Relaxed structures: Al0.8125Ga0.1875As0.4375P0.5625/Al0.1875Ga0.8125As on GaAs(001)

Each layer is strained to the substrate's lattice, and an alloy is one quasirandom cell.

A superlattice of the two layers (Al24As35Ga24P13), relaxed in r2SCAN:
96
Lattice="7.9917 0 0 0 7.9917 0 0 0 33.2945" pbc="T T T"
Al 3.998 0.009 0.651
Al 4.036 3.985 0.686
Al 7.95 3.996 0.698
Al 7.991 7.99 0.665
As 2.004 0.011 2.07
As 5.989 0.011 2.067
As 2.002 3.985 2.064
P 5.988 3.983 2.052
Ga 5.954 5.941 3.411
Al 1.996 2.002 3.499
Al 5.994 2.048 3.452
Al 2.038 5.99 3.457
P 4.01 2.013 4.788
P 7.975 2.015 4.807
P 4.01 5.978 4.787
As 7.978 5.979 4.806
Al 7.938 0.04 6.144
Al 4 3.996 6.125
Al 4.045 7.991 6.079
Al 7.987 3.958 6.189
As 2.019 0.005 7.468
P 5.967 0.007 7.472
P 2.022 3.987 7.468
P 5.97 3.989 7.47
Al 2.05 2.046 8.84
Al 5.941 2.002 8.795
Ga 2.044 5.942 8.831
Ga 5.948 5.991 8.787
P 4.013 2.013 10.179
As 7.975 2.014 10.175
P 4.012 5.978 10.182
As 7.977 5.978 10.184
Al 3.999 0.005 11.475
Al 4.048 3.99 11.524
Al -0.001 0.002 11.56
Al 7.938 3.994 11.611
As 2.026 0.008 12.926
As 5.968 0.008 12.927
As 2.024 3.988 12.921
P 5.966 3.986 12.942
Al 5.979 2.038 14.325
Al 2.054 5.989 14.314
Ga 5.936 5.952 14.286
Al 2.011 2.004 14.352
P 7.984 2.006 15.642
As 7.985 5.99 15.648
P 4.002 2.005 15.665
P 4.003 5.987 15.671
Ga 4.006 0.003 16.988
Al 7.98 0.046 17.002
Ga 3.998 3.993 16.996
Ga 7.99 3.956 17.017
As 2 0.007 18.398
As 5.99 0.009 18.417
As 2.005 3.989 18.417
As 5.988 3.988 18.421
Ga 2.008 1.994 19.83
Ga 5.984 1.998 19.837
Ga 1.999 5.998 19.817
Ga 5.993 5.995 19.822
As 0.002 1.997 21.24
As 0.002 5.996 21.238
As 3.995 5.995 21.239
As 3.994 1.998 21.256
Al 0.002 3.997 22.648
Al 0.001 0 22.65
Ga 3.995 3.999 22.662
Ga 3.996 7.989 22.664
As 1.995 3.998 24.069
As 5.997 3.997 24.068
As 1.995 7.991 24.07
As 5.998 7.991 24.07
Ga 2.001 2 25.485
Ga 5.991 1.999 25.487
Ga 2.001 5.993 25.487
Ga 5.992 5.993 25.488
As 0.002 1.995 26.9
As 3.995 1.997 26.903
As 0.002 5.997 26.899
As 3.995 5.995 26.903
Ga 3.993 0 28.322
Ga 0.001 3.997 28.308
Ga 3.996 3.996 28.314
Al 0.004 7.991 28.315
As 1.997 3.997 29.724
As 5.996 3.998 29.722
As 1.995 7.99 29.74
As 5.998 7.99 29.722
Ga 1.995 2.007 31.147
Ga 5.998 1.998 31.131
Ga 5.994 5.994 31.139
Ga 1.999 5.984 31.152
As 4.005 2.007 32.546
As 7.983 2.006 32.563
As 4.004 5.984 32.565
As 7.985 5.985 32.565
